Relaxed structures: amorphous SiO2/HfO2 with an oxide layer of 75% Nd and 25% Ta

Each slab has the added oxide between SiO2 below and HfO2 above. Learned potentials melted, quenched and relaxed it. DFT then relaxed only its middle, for up to 12 steps.

A slab (Hf24Nd6O110Si24Ta2), relaxed in r2SCAN:
166
Lattice="10.5 0 0 0 10.5 0 0 0 30" pbc="T T F"
O 0.84 8.941 5.42
O 9.098 7.178 5.662
O 5.346 7.885 5.739
O 3.725 9.862 5.683
O 8.989 4.465 5.924
O 6.382 10.398 5.873
O 1.665 0.791 5.987
O 8.192 1.866 6.079
O 4.191 5.452 6.115
O 6.791 5.821 6.139
Si 2.143 9.735 6.124
O 2.261 3.598 6.151
Si 9.937 8.491 6.199
Si 5.168 9.394 6.306
O 8.937 9.77 6.288
Si 8.383 5.905 6.409
Si 5.375 6.476 6.537
Si 7.77 0.373 6.587
Si 1.586 2.216 6.749
Si 9.028 3.075 6.776
Si 2.922 4.879 6.943
O 0.037 2.566 6.955
O 1.899 6.135 7.182
O 2.336 8.826 7.485
O 10.449 7.977 7.653
O 5.347 9.317 7.935
O 8.534 5.994 8.034
Si 1.474 7.513 7.961
O 2.355 1.893 8.135
O 5.153 6.781 8.134
O 7.542 0.557 8.183
O 8.458 3.424 8.274
O 3.437 4.273 8.374
Si 5.214 8.133 9.05
Si 8.52 4.809 9.144
Si 2.932 2.97 9.189
O 1.427 6.751 9.505
Si 7.42 0.692 9.791
O 3.888 8.414 9.858
O 5.847 0.399 10.133
O 3.941 2.207 10.138
O 1.867 3.847 10.08
O 6.471 8.05 10.075
O 8.4 10.176 10.525
O 7.67 2.126 10.577
Si 1.633 5.398 10.615
Si 4.804 1.207 11.027
O 0.117 8.908 11.072
Nd 2.248 8.387 11.267
O 0.358 5.032 11.576
O 2.719 6.113 11.574
Si 9.216 9.323 11.644
Si 6.635 7.995 11.681
O 3.826 0.253 11.926
O 7.045 4.335 11.922
Si 7.116 2.733 11.976
O 8.219 8.056 12.027
O 5.572 2.129 12.14
O 5.917 6.661 12.269
O 5.926 9.226 12.489
O 9.407 10.167 13.023
Si 0.702 4.641 13.148
Si 6.49 5.36 13.059
Si 4.503 9.746 13.099
O 3.464 8.536 13.248
O 7.833 2.309 13.347
O 2.169 3.991 13.444
O 10.07 3.597 13.706
O 5.222 4.617 13.81
O 0.737 6.122 13.843
Nd 3.269 6.255 14.031
Nd 3.897 2.584 14.231
O 7.54 5.802 14.189
O 4.796 0.093 14.42
Si 8.941 2.717 14.482
Si 9.43 10.185 14.65
O 9.43 1.268 15.067
Nd 9.478 6.851 15.117
O 8.253 9.2 15.207
O 0.351 9.546 15.195
O 8.309 3.556 15.711
O 5.002 6.921 15.651
O 2.362 7.57 15.891
Nd 5.958 9.026 15.909
O 3.303 4.961 15.991
O 2.542 2.279 16.051
Nd 6.153 4.747 16.083
O 5.129 2.577 16.167
O 0.124 4.968 16.231
Ta 1.57 9.08 16.693
O 3.038 10.222 16.651
Hf 1.743 3.969 16.808
O 8.106 6.188 17.047
O 10.183 7.903 17.18
Hf 4.053 1.422 17.371
Hf 3.673 6.65 17.415
Hf 9.153 4.328 17.537
O 5.63 0.086 17.654
O 0.106 2.983 17.92
O 5.091 8.058 17.904
O 5.203 5.297 18.076
O 7.63 3.265 18.328
O 2.242 5.232 18.288
O 2.235 8.088 18.29
O 0.843 10.253 18.264
Ta 9.018 7.332 18.524
O 2.492 2.085 18.679
O 7.672 8.967 18.806
O 9.702 5.664 19.028
Hf 0.473 1.448 19.141
O 5.016 2.031 19.302
Hf 5.484 9.395 19.251
O 9.019 1.093 19.779
Hf 6.99 2.239 19.834
O 3.855 6.707 19.85
O 7.349 6.639 19.86
O 9.917 8.467 19.862
O 3.693 9.969 19.854
Hf 5.499 5.56 19.972
Hf 1.902 9.079 20.007
Hf 2.246 5.531 20.259
Hf 8.525 9.757 20.414
Hf 3.321 2.432 20.46
O 3.951 4.249 20.509
O 6.627 0.199 20.641
O 6.366 7.509 20.57
O 1.478 3.61 20.692
O 1.241 0.443 20.754
O 6.519 3.878 20.768
O 1.412 7.287 20.814
O 2.592 2.093 22.392
O 7.841 2.104 22.384
O 2.594 5.599 22.391
O 7.844 5.59 22.384
O 2.59 9.096 22.392
O 7.838 9.092 22.383
O 0.067 2.098 22.578
O 5.314 2.098 22.579
O 0.069 5.598 22.583
O 5.317 5.596 22.577
O 0.064 9.098 22.578
O 5.313 9.098 22.579
Hf 1.184 0.347 22.874
Hf 6.43 0.347 22.867
Hf 1.186 3.847 22.875
Hf 6.437 3.847 22.869
Hf 1.185 7.348 22.876
Hf 6.433 7.347 22.866
Hf 3.852 2.095 23.974
Hf 9.099 2.097 23.968
Hf 3.854 5.595 23.972
Hf 9.098 5.594 23.97
Hf 3.849 9.095 23.975
Hf 9.097 9.095 23.967
O 2.558 0.346 24.346
O 7.807 0.348 24.332
O 2.563 3.848 24.344
O 7.81 3.849 24.345
O 2.56 7.348 24.348
O 7.808 7.344 24.336
O 5 0.347 24.399
O 10.247 0.346 24.396
O 5.005 3.846 24.397
O 10.251 3.845 24.398
O 5.003 7.345 24.395
O 10.249 7.348 24.399

A slab (Hf24Nd6O110Si24Ta2), relaxed in r2SCAN:
166
Lattice="10.5 0 0 0 10.5 0 0 0 30" pbc="T T F"
O 9.739 0.756 5.402
O 1.187 9.284 5.532
O 9.006 8.667 5.73
O 8.738 3.546 5.829
O 8.251 6.157 5.814
Si 10.173 9.781 5.989
O 3.973 8.956 6.131
O 6.047 0.08 6.247
O 2.245 6.961 6.189
Si 9.345 2.083 6.313
O 5.645 2.652 6.339
O 3.972 4.904 6.338
O 6.487 8.022 6.4
Si 2.411 8.58 6.404
Si 8.047 7.609 6.527
Si 8.325 4.835 6.751
Si 5.438 9.182 6.807
O 3.032 2.526 6.857
O 0.265 2.458 6.979
Si 4.377 3.445 6.97
Si 6.451 1.424 7.051
Si 2.793 5.747 7.117
O 8.058 1.578 7.173
Si 1.647 2.975 7.611
O 1.712 4.614 7.589
O 6.914 4.845 7.598
O 10.213 9.863 7.609
O 9.506 5.06 7.863
O 2.159 9.079 7.94
O 8.411 7.379 8.136
O 3.34 6.514 8.43
O 5.422 9.258 8.45
O 4.755 3.789 8.531
O 0.404 7.352 8.533
O 5.941 1.275 8.584
Si 0.667 8.96 8.553
Si 9.608 6.411 8.762
O 1.731 2.239 9.041
Si 6.05 4.673 8.979
O 5.63 6.189 9.434
Si 5.377 0.014 9.517
Si 4.126 6.717 9.829
O 4.05 0.753 10.14
O 0.624 9.376 10.091
O 6.902 3.997 10.168
O 9.559 6.187 10.35
Si 1.105 2.575 10.474
O 0.209 3.881 10.503
O 3.545 8.042 10.518
O 6.082 9.826 10.815
O 0.157 1.346 10.94
O 3.852 5.684 11.157
Si 0.708 10.395 11.319
O 2.421 2.564 11.448
Si 10.002 5.04 11.419
Si 3.375 1.191 11.539
Si 7.176 3.892 11.787
O 2.265 10.444 11.838
O 8.644 4.552 12.11
O 5.744 7.342 12.097
Nd 2.155 7.352 12.242
Si 6.15 8.919 12.194
O 7.156 2.4 12.316
O 0.704 5.506 12.405
Si 4.934 5.957 12.425
O 6.011 4.778 12.531
O 7.753 9.031 12.513
O 10.399 9.685 12.471
O 4.251 1.351 12.834
Si 9.09 9.24 13.363
O 5.328 9.589 13.402
O 3.839 6.125 13.629
Nd 6.365 1.231 13.978
O 1.6 1.568 14.037
Nd 1.732 3.863 14.012
O 9.672 7.896 13.981
O 8.888 0.074 14.308
O 2.048 8.237 14.366
Nd 3.114 10.361 14.424
O 10.091 3.106 14.474
O 5.007 2.896 14.937
Hf 10.421 1.209 15.044
O 0.371 5.591 15.435
Hf 0.354 7.556 15.572
O 7.592 3.641 15.7
O 6.389 7.518 15.768
Nd 4.208 7.27 16.022
Hf 9.566 4.122 16.202
O 4.42 9.738 16.171
O 1.382 0.206 16.274
O 1.571 3.508 16.315
Ta 5.929 3.345 16.461
O 9.367 8.413 16.567
O 6.377 1.364 16.661
O 9.583 1.832 16.725
O 4.955 4.987 16.881
O 8.541 5.718 16.974
Hf 7.681 7.611 17.127
O 1.621 8.231 17.08
O 4.012 2.219 17.523
Si 1.594 9.762 17.61
Hf 5.281 0.136 17.724
Ta 2.511 3.219 17.883
O 9.88 3.788 18.256
O 4.042 7.179 18.296
O 6.586 9.146 18.268
O 6.674 3.878 18.48
O 3.014 10.031 18.454
Hf 9.978 1.656 18.634
O 0.269 10.08 18.599
O 3.067 4.642 18.87
O 6.899 6.573 18.917
Hf 8.566 5.187 19.012
O 1.516 2.132 19.095
Hf 5.024 5.391 19.051
O 9.488 6.872 19.295
O 5.402 1.253 19.538
O 8.357 1.562 19.593
Hf 3.257 7.955 20.038
O 1.506 7.124 20.076
Hf 10.435 8.374 20.131
Hf 6.732 2.676 20.162
Hf 6.545 8.219 20.168
Nd 3.244 0.969 20.342
O 5.165 4.012 20.608
O 4.944 6.798 20.552
O 8.43 9.01 20.623
O 4.867 9.387 20.603
O 8.25 4.152 20.662
O 1.725 9.559 20.716
O 3.256 2.776 22.287
O 6.744 2.773 22.29
O 10.231 2.775 22.285
O 3.266 8.028 22.28
O 6.756 8.025 22.285
O 10.246 8.026 22.283
O 3.252 0.055 22.474
O 6.75 0.055 22.483
O 10.247 0.054 22.476
O 3.254 5.303 22.483
O 6.75 5.304 22.489
O 10.248 5.301 22.483
Hf 1.499 4.195 22.767
Hf 5.002 4.19 22.776
Hf 8.496 4.189 22.773
Hf 1.5 9.444 22.76
Hf 5.002 9.44 22.764
Hf 8.498 9.44 22.766
Hf 3.248 1.526 23.868
Hf 6.746 1.527 23.875
Hf 10.243 1.527 23.868
Hf 3.257 6.781 23.868
Hf 6.754 6.78 23.875
Hf 10.252 6.779 23.869
O 1.491 2.825 24.235
O 1.507 8.079 24.232
O 5.007 8.077 24.243
O 8.503 8.076 24.246
O 1.497 0.386 24.286
O 4.994 0.38 24.291
O 8.499 0.38 24.293
O 4.996 2.823 24.253
O 8.49 2.824 24.251
O 1.503 5.639 24.292
O 5.001 5.635 24.3
O 8.505 5.633 24.297

A slab (Hf24Nd6O110Si24Ta2), relaxed in r2SCAN:
166
Lattice="10.5 0 0 0 10.5 0 0 0 29" pbc="T T F"
O 0.157 7.94 5.049
O 8.508 2.124 5.082
O 2.84 7.321 5.132
O 8 7.351 5.092
O 0.565 1.267 5.236
O 2.162 9.77 5.246
O 5.884 2.443 5.321
O 5.411 6.386 5.297
O 7.429 4.682 5.45
O 9.048 9.944 5.447
O 3.276 1.653 5.452
Si 1.643 8.293 5.629
Si 9.534 1 5.714
Si 9.2 8.319 5.698
Si 7.337 3.072 5.755
Si 6.974 6.236 5.768
Si 1.981 0.748 5.861
Si 3.934 6.487 5.991
O 3.195 5.057 6.216
Si 4.66 1.943 6.271
O 4.979 0.571 7.087
O 1.437 8.235 7.226
O 9.583 1.3 7.318
O 9.196 7.953 7.301
O 7.467 2.858 7.363
O 4.41 3.12 7.36
O 7.012 6.582 7.369
O 4.149 7.168 7.433
O 1.915 0.639 7.507
Si 3.121 4.091 7.504
O 1.792 3.168 7.636
O 7.395 0.229 7.933
Si 8.22 1.629 8.121
Si 2.621 7.133 8.146
Si 5.835 0.018 8.339
Si 8.152 7.243 8.33
O 2.584 5.479 8.484
Si 1.863 1.843 8.598
O 5.115 9.174 8.963
O 9.156 6.233 9.143
O 7.474 8.238 9.388
O 3.216 2.287 9.485
O 2.753 7.935 9.522
O 5.58 1.074 9.59
O 8.445 2.067 9.627
O 0.78 1.548 9.76
Si 3.852 8.989 10.034
O 3.209 10.449 10.18
Si 4.142 1.28 10.372
Si 9.273 5.903 10.71
O 8.672 4.428 10.914
Si 8.596 2.795 11.036
Si 7.813 8.382 10.951
O 9.045 9.383 11.11
Si 0.782 1.566 11.413
O 8.147 6.859 11.443
O 0.112 6.179 11.565
O 4.167 8.56 11.563
O 9.883 2.292 11.805
O 4.537 1.462 11.918
O 6.614 8.925 11.882
O 7.333 2.627 11.983
O 0.632 0.06 12.059
O 1.934 2.399 12.084
O 5.527 6.408 12.155
Si 5.348 7.944 12.459
Si 9.836 9.716 12.512
Nd 6.91 4.867 12.849
Nd 6.475 0.827 13.105
Si 10.411 6.655 13.15
O 10.225 8.274 13.179
O 8.8 10.468 13.507
Nd 3.277 2.249 13.842
O 9.164 5.816 13.767
O 5.597 2.957 13.942
O 1.25 6.348 14.036
O 5.376 8.342 14.016
O 2.971 0.19 14.599
O 6.563 5.402 15.002
O 3.481 4.723 15.106
O 6.386 10.404 15.244
Si 5.83 8.887 15.504
Ta 1.861 5.458 15.592
Hf 5.534 3.824 15.732
O 0.451 4.277 15.807
O 0.453 1.04 15.861
Nd 8.947 10.25 15.885
Nd 8.636 5.221 15.974
Hf 1.943 10.28 16.133
O 4.078 2.493 16.228
O 7.394 3.149 16.238
O 7.171 8.204 16.213
O 0.424 8.885 16.19
O 4.415 8.57 16.349
O 1.786 6.614 17.045
Nd 0.428 2.564 17.614
O 2.415 1.07 17.74
O 8.869 1.269 17.775
O 9.157 6.695 17.761
O 5.568 4.089 17.912
O 2.35 3.943 17.953
O 9.078 4.034 18.041
O 2.349 9.007 18.025
O 5.744 1.541 18.139
O 5.689 6.812 18.077
Hf 0.39 7.964 18.05
O 9.135 9.196 18.064
Hf 3.923 2.546 18.207
Hf 7.431 2.66 18.283
Hf 7.454 7.928 18.345
Ta 4.197 8.107 18.263
O 5.776 9.284 18.266
O 3.656 6.508 19.311
O 0.556 6.415 19.444
O 0.467 1.112 19.542
Hf 5.664 5.293 19.526
Hf 9.289 5.315 19.547
Hf 9.197 0.098 19.564
Hf 2.146 5.113 19.559
Hf 2.167 10.499 19.557
Hf 5.752 0.216 19.665
O 7.505 6.404 19.718
O 3.873 1.161 19.816
O 7.526 1.24 19.911
O 0.48 9.092 19.906
O 7.312 3.917 19.965
O 0.437 3.954 20.024
O 3.985 3.954 20.009
O 3.986 9.1 19.974
O 7.505 9.161 20.039
O 2.203 5.043 21.671
O 5.701 5.049 21.669
O 9.202 5.043 21.666
O 2.204 10.291 21.67
O 5.702 10.298 21.667
O 9.199 10.294 21.668
O 2.201 2.514 21.863
O 5.701 2.521 21.861
O 9.202 2.517 21.863
O 2.201 7.764 21.864
O 5.701 7.771 21.868
O 9.202 7.766 21.858
Hf 7.452 3.635 22.15
Hf 0.452 8.88 22.15
Hf 0.453 3.631 22.153
Hf 3.951 3.634 22.152
Hf 3.95 8.883 22.154
Hf 7.452 8.885 22.151
Hf 9.201 6.297 23.25
Hf 2.201 1.044 23.255
Hf 5.701 1.048 23.251
Hf 9.2 1.046 23.253
Hf 2.201 6.294 23.256
Hf 5.701 6.298 23.256
O 0.451 5.001 23.624
O 3.952 5.002 23.627
O 7.452 5.003 23.624
O 0.45 10.25 23.621
O 3.953 10.252 23.628
O 7.452 10.253 23.626
O 0.451 2.192 23.682
O 3.95 2.194 23.679
O 7.45 2.195 23.676
O 0.448 7.443 23.679
O 3.949 7.444 23.683
O 7.454 7.445 23.678

A slab (Hf24Nd6O110Si24Ta2), relaxed in r2SCAN:
166
Lattice="10.5 0 0 0 10.5 0 0 0 30" pbc="T T F"
O 2.934 7.616 5.321
O 2.021 5.082 5.474
O 2.283 10.496 5.689
O 10.009 3.853 5.84
O 4.697 5.555 5.879
Si 3.159 6.142 6.005
O 1.854 2.555 6.094
O 7.084 4.106 6.095
Si 2.674 8.983 6.203
Si 1.091 3.98 6.273
O 6.705 0.15 6.453
O 9.384 10.019 6.649
Si 2.622 1.268 6.673
O 4.266 1.364 6.66
Si 8.585 3.684 6.686
Si 6.032 5.204 6.769
O 4.204 9.258 6.78
O 8.49 2.088 7.03
O 6.965 6.523 7.022
O 1.292 8.655 7.034
Si 5.177 0.056 7.059
Si 8.154 0.487 7.18
O 9.471 7.399 7.253
Si 10.236 8.835 7.445
O 2.877 6.383 7.592
O 1.141 4.42 7.839
O 8.774 4.814 7.866
Si 8.352 6.4 7.885
O 2.164 1.002 8.232
O 5.543 4.683 8.242
O 5.476 10.496 8.622
Si 2.068 5.465 8.655
O 8.065 0.122 8.759
O 10.206 9.215 9.026
O 5.9 2.438 9.153
O 7.831 6.908 9.376
O 2.982 4.463 9.53
Si 6.064 3.967 9.618
O 1.18 6.363 9.681
Si 2.558 0.746 9.764
Si 5.547 1.045 9.825
Si 9.05 9.982 9.881
O 7.513 4.15 10.24
O 2.291 9.688 10.189
O 4.007 1.147 10.355
O 1.488 1.685 10.503
O 9.634 0.643 10.87
O 5.091 4.331 10.925
Si 7.507 7.552 10.869
O 8.372 8.919 10.851
O 6.634 0.705 10.965
Si 3.514 4.569 11.054
Si 1.429 6.386 11.287
O 5.953 8.172 11.262
O 3.007 6.05 11.546
Si 0.456 1.173 11.611
Si 2.043 9.211 11.719
O 1.125 7.87 11.848
O 2.713 3.545 12.032
O 0.56 5.157 11.995
O 7.931 6.54 12.028
Nd 8.2 4.308 12.294
O 0.17 2.563 12.448
O 3.485 8.873 12.376
O 1.219 10.453 12.441
Si 5.122 8.841 12.494
Si 6.799 0.66 12.592
Si 1.262 3.813 12.722
O 5.314 10.447 12.925
O 6.954 2.18 13.139
O 7.904 10.235 13.271
O 5.549 8.171 13.907
O 1.375 4.023 14.27
O 6.987 4.674 14.281
O 4.083 5.438 14.362
Nd 8.05 8.813 15.011
O 3.056 7.946 15.147
O 9.554 6.504 15.238
O 9.12 3.701 15.255
Nd 3.844 10.201 15.308
Nd 6.826 2.465 15.391
Hf 4.867 6.992 15.39
O 4.5 2.909 15.451
O 1.699 0.902 15.612
Si 3.918 4.399 15.576
Ta 8.11 5.372 15.612
O 6.294 0.13 15.728
O 6.909 6.921 15.758
O 10.252 9.051 15.813
Nd 1.186 7.111 16.105
Nd 0.677 3.1 16.172
O 2.506 4.7 16.455
O 9.57 1.258 16.593
O 4.817 5.245 16.74
Ta 0.615 10.427 16.777
O 4.777 8.608 16.935
O 7.707 4.545 17.305
O 1.942 9.123 17.275
O 4.282 0.667 17.499
O 7.769 8.979 17.476
Hf 6.149 10.131 17.662
O 1.094 1.114 18.349
O 2.167 6.718 18.317
O 7.154 1.266 18.364
Hf 3.549 5.005 18.402
Hf 9.076 1.521 18.526
O 2.213 3.305 18.511
O 9.925 3.417 18.506
O 9.982 6.593 18.518
Hf 3.457 8.477 18.627
O 9.792 10.105 18.64
O 4.624 6.673 18.937
Hf 3.366 1.596 18.973
Hf 8.627 5.045 19.006
Hf 8.832 8.307 19.049
O 7.492 6.725 19.123
O 4.695 3.539 19.319
O 5.352 9.23 19.532
O 2.728 10.144 19.514
Hf 0.894 3.368 20.1
Hf 1.102 6.673 20.127
O 0.204 8.446 20.18
Hf 0.782 10.411 20.217
Hf 5.955 7.222 20.29
O 2.372 4.965 20.352
O 9.845 1.578 20.519
O 7.579 4.263 20.535
O 4.61 1.337 20.624
O 1.994 1.701 20.611
O 10.182 5.034 20.609
O 2.957 7.872 20.577
O 7.675 8.971 20.582
Hf 5.712 3.469 21.097
O 5.035 5.534 21.395
Hf 5.894 10.332 21.389
O 6.877 1.777 21.573
O 7.4 6.725 21.816
O 5.372 8.241 22.036
O 1.845 10.049 22.034
O 1.481 3.405 22.16
O 1.699 6.665 22.174
O 9.856 10.024 22.158
Hf 3.057 1.413 22.296
Hf 8.662 1.27 22.448
O 4.105 3.231 22.449
Hf 8.696 5.093 22.414
O 9.742 6.883 22.412
Hf 2.999 5.026 22.474
Hf 3.288 8.45 22.483
O 9.351 3.189 22.653
O 4.284 10.373 22.721
Hf 8.358 8.392 22.819
O 7.355 10.186 22.817
O 6.787 4.605 23.194
Hf 5.913 6.469 23.273
O 3.918 6.616 23.534
Hf 0.664 10.123 23.747
Hf 0.488 3.238 23.854
Hf 0.602 6.776 23.873
O 1.876 1.454 23.959
O 9.872 1.272 24.141
O 1.957 8.501 24.113
O 1.868 4.88 24.182
O 9.892 5.063 24.194
O 7.188 7.596 24.224
O 9.93 8.533 24.298

A slab (Hf24Nd6O110Si24Ta2), relaxed in r2SCAN:
166
Lattice="10.5 0 0 0 10.5 0 0 0 30" pbc="T T F"
O 0.076 7.246 5.454
O 2.615 6.814 5.63
O 3.907 4.44 6.035
O 7.717 6.801 5.983
O 5.443 2.107 6.121
O 1.752 9.341 6.096
O 6.523 4.466 6.172
Si 1.427 7.761 6.206
O 3.986 0.092 6.28
O 5.176 6.732 6.272
Si 9.23 7.217 6.383
Si 3.738 6.014 6.463
O 6.92 10.473 6.466
Si 5.208 3.607 6.598
O 9.103 8.836 6.569
Si 6.545 5.991 6.739
Si 5.449 0.635 6.8
Si 2.524 10.424 7.028
Si 8.323 10.082 7.237
O 1.488 1.186 7.254
O 9.348 0.839 7.439
O 9.539 5.99 7.427
O 10.342 3.313 7.468
O 1.266 7.563 7.822
Si 0.108 1.765 7.948
O 3.376 6.123 8.048
O 5.057 3.62 8.214
Si 10.142 4.735 8.248
O 5.37 0.556 8.419
O 6.45 5.825 8.39
O 2.964 9.984 8.546
O 7.96 9.428 8.663
Si 2.001 6.512 8.819
O 1.083 5.178 8.859
Si 5.653 4.68 9.277
Si 4.172 0.146 9.425
O 9.121 4.512 9.439
O 0.667 2.009 9.453
O 3.279 1.322 10.222
O 6.754 3.879 10.207
Si 8.312 9.627 10.245
O 4.505 5.058 10.322
O 2.262 7.146 10.25
O 9.385 0.362 10.364
O 4.656 9.546 10.504
Si 1.876 2.092 10.559
Si 8.233 4.218 10.704
O 2.286 3.62 10.905
O 8.762 8.188 10.916
O 7.042 10.143 11.079
Si 9.741 1.437 11.54
O 9.048 2.99 11.483
Si 3.563 4.465 11.508
Si 5.785 9.274 11.649
O 8.188 5.568 11.668
O 6.365 7.71 11.741
O 0.877 1.578 11.796
Si 2.041 7.018 11.887
Si 7.922 7.217 11.947
O 0.568 6.434 12.154
O 3.068 5.76 12.31
O 4.373 3.38 12.398
O 2.377 8.386 12.636
O 9.107 0.749 12.844
O 5.355 9.831 13.076
Nd 10.287 4.792 13.329
O 8.381 7.333 13.503
O 6.255 1.987 13.746
Si 4.756 2.592 13.758
O 1.758 4.043 14.225
O 3.691 1.477 14.323
Si 9.327 1.101 14.409
Nd 2.305 9.82 14.362
O 9.266 2.742 14.618
Hf 6.166 0.046 14.804
O 0.295 0.653 14.898
O 4.742 3.74 14.959
Si 7.836 7.343 15.082
O 3.805 6.284 15.161
O 6.739 8.555 15.212
O 8.178 0.393 15.308
O 10.06 5.711 15.317
Ta 3.011 4.664 15.407
O 7.093 5.966 15.464
O 1.5 7.999 15.536
Nd 7.197 3.528 15.693
O 4.497 9.858 15.816
O 9.051 7.867 16.118
O 5.865 1.544 16.279
Hf 3.893 1.404 16.529
Ta 0.342 6.978 16.474
Nd 0.458 2.43 16.603
Nd 4.97 7.58 16.587
O 2.179 0.361 16.72
O 1.712 5.437 16.674
O 2.859 3.187 16.809
O 8.797 3.412 17.246
Nd 8.805 9.631 17.807
O 0.512 8.579 18.016
O 6.665 8.411 18.155
O 0.118 0.809 18.335
O 0.093 6.129 18.395
O 3.686 6.211 18.376
O 3.783 8.862 18.413
O 4.018 0.933 18.524
O 7.44 5.754 18.502
O 7.161 0.579 18.576
Hf 1.949 10.004 18.634
Hf 2.086 4.975 18.724
O 0.508 3.525 18.752
Hf 9.058 4.692 18.803
Hf 5.516 9.9 18.988
O 5.762 3.072 19.713
O 2.859 3.575 19.784
O 8.893 8.39 19.767
Hf 7.136 7.104 19.944
Hf 0.157 7.474 20.037
Hf 0.106 1.917 20.055
Hf 7.298 1.882 20.101
Hf 4.08 2.186 20.142
O 8.844 3.186 20.103
Hf 3.787 7.349 20.061
O 1.922 8.573 20.165
O 1.934 0.842 20.325
O 1.917 6.027 20.439
O 5.484 8.526 20.399
O 9.083 5.957 20.549
O 5.558 0.653 20.622
O 9.069 0.707 20.572
O 5.439 6.055 20.559
O 0.26 1.883 22.192
O 3.751 1.883 22.192
O 7.257 1.878 22.189
O 0.263 7.13 22.173
O 3.746 7.131 22.174
O 7.257 7.125 22.171
O 0.259 4.601 22.385
O 3.759 4.602 22.385
O 7.258 4.596 22.375
O 0.261 9.855 22.375
O 3.757 9.855 22.375
O 7.259 9.851 22.368
Hf 2.009 0.474 22.672
Hf 5.509 0.468 22.667
Hf 9.01 0.468 22.668
Hf 2.008 5.718 22.663
Hf 5.509 5.712 22.659
Hf 9.008 5.712 22.659
Hf 0.258 3.131 23.779
Hf 3.758 3.132 23.778
Hf 7.258 3.129 23.775
Hf 0.26 8.378 23.759
Hf 3.757 8.38 23.76
Hf 7.259 8.377 23.754
O 5.509 1.833 24.145
O 9.008 1.831 24.147
O 2.007 7.086 24.138
O 5.507 7.084 24.125
O 9.01 7.081 24.127
O 2.007 1.836 24.154
O 2.008 4.28 24.198
O 5.512 4.278 24.197
O 9.005 4.276 24.196
O 2.009 9.528 24.191
O 5.511 9.524 24.186
O 9.007 9.521 24.184
